Relaxed structures: MoSeS on WSTe

In the stack, the two sheets are strained by up to about 3% to share a cell.

The stack (Mo7S14Se7Te7W7), relaxed in r2SCAN+rVV10:
42
Lattice="8.7187 0 0 -4.3593 7.5506 0 0 0 24.2223" pbc="T T F"
S 3.737 0.719 6.979
S 0.623 1.798 6.979
S 6.228 2.877 6.979
S 3.113 3.955 6.979
S 0 5.034 6.978
S -3.113 6.112 6.979
S 2.491 7.191 6.979
W 0 0 8.474
W 5.604 1.079 8.474
W 2.492 2.158 8.474
W -0.623 3.235 8.473
W 4.983 4.315 8.474
W 1.868 5.394 8.473
W -1.246 6.472 8.474
Te 3.736 0.72 10.397
Te 0.626 1.797 10.393
Te 6.228 2.873 10.396
Te 3.115 3.958 10.394
Te -0.002 5.032 10.389
Te -3.115 6.111 10.396
Te 2.489 7.193 10.395
S 5.293 0.891 14.02
S -0.317 1.969 14.026
S 2.801 3.042 14.025
S 5.914 4.126 14.023
S 0.313 5.205 14.031
S 3.425 6.28 14.023
S -2.18 7.363 14.022
Mo 0.31 0.17 15.528
Mo 3.424 1.248 15.53
Mo 6.537 2.328 15.53
Mo 0.933 3.405 15.53
Mo 4.046 4.484 15.529
Mo -1.558 5.564 15.529
Mo 1.556 6.643 15.53
Se 5.292 0.889 17.204
Se -0.312 1.968 17.205
Se 2.801 3.046 17.205
Se 5.915 4.125 17.204
Se 0.311 5.204 17.205
Se 3.423 6.282 17.204
Se -2.181 7.361 17.204
